Relaxed surfaces of Si2CN4 (Pba2)

Miller indices refer to the conventional cell with roughly a = 5.4 Å, b = 13.5 Å, c = 4.8 Å. A slab's termination, or an adsorbate's site, needn't be the most stable one. Unless it was free, the lattice is the bulk crystal's, which may come from another functional.

A (100) slab (8 C, 32 N and 16 Si atoms), relaxed in r2SCAN+rVV10 with the first 26 atoms held:
56
Lattice="4.8283 0 0 0 13.5751 0 0 0 23.9468" pbc="T T F"
Si 0 4.096 9.721
N 0.306 5.742 10.013
N 2.685 1.152 10.256
N 0.736 10.464 10.297
Si 2.409 10.823 10.474
C 2.655 0 10.615
C 0.277 6.788 10.615
Si 2.409 2.753 10.756
N 0.736 3.111 10.934
N 2.685 12.423 10.974
N 0.306 7.833 11.218
Si 0 9.479 11.51
N 3.148 9.807 11.655
N 3.148 3.02 12.292
Si 0 2.691 12.437
N 0.306 1.045 12.729
N 2.685 5.635 12.973
N 0.736 9.899 13.013
Si 2.409 9.54 13.191
C 0.277 0 13.331
C 2.655 6.788 13.331
Si 2.409 4.035 13.472
N 0.736 3.676 13.65
N 2.685 7.94 13.69
N 0.306 12.53 13.934
Si 0 10.884 14.226
N 3.133 2.855 6.887
N 0.427 0.934 7.236
Si 4.612 2.461 7.368
N 2.568 5.545 7.492
C 2.727 6.722 7.578
N 2.964 7.92 7.647
N 0.729 9.76 7.554
C 0.3 13.439 7.813
Si 2.428 3.9 7.971
Si 2.231 9.369 7.967
N 0.742 3.579 8.228
N 0.227 12.4 8.398
Si 0.027 10.721 8.716
N 3.163 10.407 8.95
N 3.143 3.776 9.58
N 3.143 10.564 14.367
N 3.163 3.619 14.997
Si 0.027 3.934 15.23
N 0.227 5.613 15.549
N 0.742 10.367 15.718
Si 2.231 2.581 15.98
Si 2.428 10.688 15.976
C 0.3 6.652 16.134
N 2.964 1.133 16.3
N 0.729 2.973 16.393
C 2.727 13.51 16.369
N 2.568 12.333 16.455
Si 4.612 9.248 16.578
N 0.427 7.721 16.71
N 3.133 9.643 17.06

A (111) slab (12 C, 48 N and 24 Si atoms), relaxed in r2SCAN+rVV10 with the first 28 atoms held:
84
Lattice="7.2677 0 0 3.2076 14.0466 0 0 0 23.7743" pbc="T T F"
N 5.839 8.526 10.348
N 4.776 1.469 10.833
Si 7.452 8.817 10.89
N 3.222 7.66 11.05
Si 6.415 1.607 11.353
N 2.156 0.602 11.538
Si 4.595 8.582 11.534
N 7.467 10.299 11.72
N 4.038 10.161 11.824
N 7.869 7.517 11.946
Si 3.551 1.488 12.038
N 6.605 3.015 12.285
C 6.357 4.196 12.329
N 2.229 5.296 12.257
Si 2.214 6.995 12.272
C 4.327 11.219 12.329
N 6.806 0.282 12.384
C 2.698 4.189 12.355
N 6.068 5.365 12.416
C 7.936 11.212 12.355
N 3.13 3.07 12.494
Si 4.384 13.95 12.768
Si 6.625 6.879 12.949
N 4.575 12.265 12.877
N 5.252 7.92 12.986
N 8.368 12.114 13.031
N 4.186 0.685 13.427
Si 8.788 13.713 13.421
N 9.094 9.876 6.982
N 0.742 2.713 7.406
N 6.455 8.757 7.538
Si 3.269 9.92 7.667
N 4.183 11.304 7.859
N 5.308 1.906 8.036
Si 7.808 9.605 8.009
Si 2.206 2.748 8.052
N 3.111 4.152 8.186
Si 6.76 2.574 8.498
C 2.661 5.248 8.491
N 3.83 8.572 8.512
C 4.316 12.236 8.623
N 5.483 6.342 8.672
Si 5.497 8.064 8.677
N 7.275 11.128 8.659
N 2.204 6.306 8.821
C 7.553 12.281 8.849
C 5.972 5.256 8.89
N 2.75 1.449 8.972
N 7.826 13.424 9.133
Si 4.442 1.064 9.155
N 6.42 4.163 9.162
Si 2.577 7.846 9.444
N 4.476 13.135 9.407
N 8.472 8.841 9.53
Si 1.523 0.697 9.908
N 7.384 1.651 9.951
N 2.63 7.527 13.887
N 1.558 0.478 14.364
Si 4.27 7.608 14.357
N 7.254 6.681 14.537
Si 3.2 0.529 14.82
N 9.415 13.557 15.018
N 4.699 6.134 15.231
Si 8.749 7.207 15.162
N 6.61 4.048 15.426
N 4.419 8.853 15.548
Si 8.364 12.423 15.607
Si 0.387 0.29 15.664
Si 6.374 5.724 15.691
N 6.792 13.02 15.657
C 6.913 2.943 15.803
N 3.488 1.676 16.035
N 8.429 8.709 15.986
C 4.979 9.777 16.048
Si 3.432 5.426 16.086
N 7.187 1.83 16.208
C 8.609 9.861 16.158
N 2.009 6.113 16.299
C 3.638 2.818 16.362
N 8.808 11.061 16.386
Si 5.395 12.356 16.383
N 5.554 10.713 16.6
N 3.816 3.95 16.775
N 4.189 13.299 16.829

A (011) slab (12 C, 48 N and 24 Si atoms), relaxed in r2SCAN+rVV10 with the first 32 atoms held:
84
Lattice="5.4321 0 0 0 14.4082 0 0 0 26.9375" pbc="T T F"
Si 2.575 0.168 10.979
Si 1.822 7.313 10.964
Si 5.291 1.376 11.409
Si 4.538 8.637 11.435
N 1.039 0.172 11.765
N 0.318 7.462 11.798
N 3.755 0.877 12.016
N 3.034 7.994 11.987
N 0.359 2.792 12.206
N 4.829 10.085 12.274
C 0 3.888 12.563
C 0 11.079 12.597
N 5.073 4.963 12.978
N 0.603 12.055 12.975
Si 0.894 13.708 13.239
Si 0.141 6.563 13.254
Si 3.61 0.623 13.709
Si 2.857 7.772 13.684
N 1.677 6.568 14.04
N 2.398 13.857 14.072
N 4.393 7.272 14.29
N 5.114 14.389 14.262
N 3.319 2.072 14.549
N 2.357 9.187 14.48
C 2.716 10.283 14.837
C 2.716 3.066 14.872
N 2.113 4.042 15.249
N 3.075 11.358 15.252
Si 1.822 5.695 15.513
Si 2.575 12.958 15.528
Si 4.538 7.019 15.984
Si 5.291 14.167 15.958
N 5.347 4.999 6.583
N 4.698 12.404 6.95
Si 5.258 3.451 7.192
C 5.296 6.076 7.172
Si 4.583 10.795 7.363
C 5.394 13.316 7.394
N 1.151 2.575 7.545
N 3.848 2.684 7.547
N 0.461 9.863 7.631
N 3.158 10.009 7.61
N 5.216 7.135 7.708
N 0.631 14.217 7.793
Si 0.964 1.287 8.621
Si 0.234 8.518 8.627
Si 3.631 2.272 9.165
Si 2.883 9.433 9.171
N 2.412 1.102 9.539
N 1.698 8.21 9.487
N 5.112 1.577 9.746
N 4.394 8.805 9.766
N 3.333 3.67 10.143
N 2.418 10.711 10.251
C 2.719 4.672 10.404
C 2.732 11.854 10.461
N 2.091 5.657 10.731
N 3.086 12.98 10.737
N 1.02 12.904 16.344
N 0.307 5.847 16.425
N 2.988 6.508 16.515
N 3.728 13.738 16.551
N 0.475 1.067 16.821
N 4.913 8.488 16.818
C 0.214 9.38 17.14
C 0.249 2.21 17.176
N 0.059 3.301 17.607
N 0.938 10.273 17.556
Si 0.932 11.965 17.771
Si 0.158 4.961 17.952
Si 2.852 6.228 18.183
Si 3.631 13.52 18.219
N 2.418 12.271 18.626
N 4.92 12.344 18.675
N 1.637 5.213 18.762
N 4.15 5.326 18.804
N 2.863 2.717 19.013
N 2.708 7.763 18.996
Si 3.69 11.277 19.035
C 3.211 1.583 19.102
N 3.572 0.412 19.238
C 3.222 8.762 19.337
Si 2.895 4.32 19.729
N 3.771 9.81 19.727

A (101) slab (12 C, 48 N and 24 Si atoms), relaxed in r2SCAN+rVV10 with the first 31 atoms held:
84
Lattice="7.2677 0 0 0 13.5751 0 0 0 24.4138" pbc="T T F"
Si 6.758 4.096 10.302
N 6.338 5.742 10.336
N 5.839 10.464 10.469
N 2.746 3.02 10.946
Si 0.184 10.884 10.918
N 0.199 12.53 11.34
Si 4.384 2.753 11.414
N 3.222 9.807 11.37
N 4.038 12.423 11.476
Si 4.595 10.823 11.601
C 0.668 0 11.719
C 4.327 0 11.691
N 0.126 3.676 11.85
N 4.575 1.152 11.953
N 1.1 1.045 12.141
Si 1.521 2.691 12.106
N 0.601 9.899 12.273
Si 2.214 9.479 12.722
N 4.776 3.768 12.751
N 2.229 7.833 13.144
Si 6.415 4.035 13.219
N 5.252 10.555 13.174
N 6.068 7.94 13.28
Si 6.625 9.54 13.406
C 2.698 6.788 13.523
C 6.357 6.788 13.496
N 2.156 3.111 13.655
N 6.605 5.635 13.757
Si 3.551 4.096 13.91
N 3.13 5.742 13.945
N 2.631 10.464 14.078
N 1.875 10.69 6.852
N 5.999 2.951 7.304
N 4.135 12.391 7.414
Si 3.307 10.96 7.538
N 1.043 1.281 7.723
N 6.418 10.021 7.704
C 0.644 0.118 7.813
Si 0.186 2.691 7.933
Si 0.582 10.84 7.914
N 0.289 12.567 7.956
C 4.332 13.473 7.951
N 3.284 3.4 8.157
Si 4.77 2.692 8.401
N 4.548 0.942 8.497
N 3.828 9.865 8.702
Si 5.52 9.542 9.008
N 0.728 3.695 9.171
N 5.613 7.873 9.449
Si 2.425 3.911 9.473
N 1.206 10.534 9.583
C 2.367 6.716 9.805
N 2.048 7.882 9.75
Si 2.55 9.497 9.804
N 2.649 5.552 9.925
C 5.993 6.81 9.859
N 5.371 3.105 10.058
Si 4.249 10.886 14.512
N 6.797 3.034 14.593
Si 1.169 2.704 14.996
N 7.264 9.84 14.973
N 4.346 12.5 15.051
Si 1.42 10.748 15.305
N 1.007 12.41 15.324
C 4.73 0.019 15.383
C 1.215 0.003 15.463
N 4.187 3.756 15.491
N 1.4 1.19 15.674
N 5.073 1.111 15.777
Si 5.596 2.719 15.829
N 4.675 9.823 15.884
N 1.563 3.862 16.362
Si 6.36 9.616 16.442
Si 3.11 4.457 16.522
Si 3.335 9.434 16.806
N 1.948 10.219 16.818
N 6.429 7.908 16.851
Si 0.101 4.326 17.143
N 6.165 3.282 17.302
C 6.942 6.92 17.267
N 3.457 5.639 17.615
N 0.202 5.886 17.704
C 3.487 6.859 17.669
N 3.529 8.05 17.784
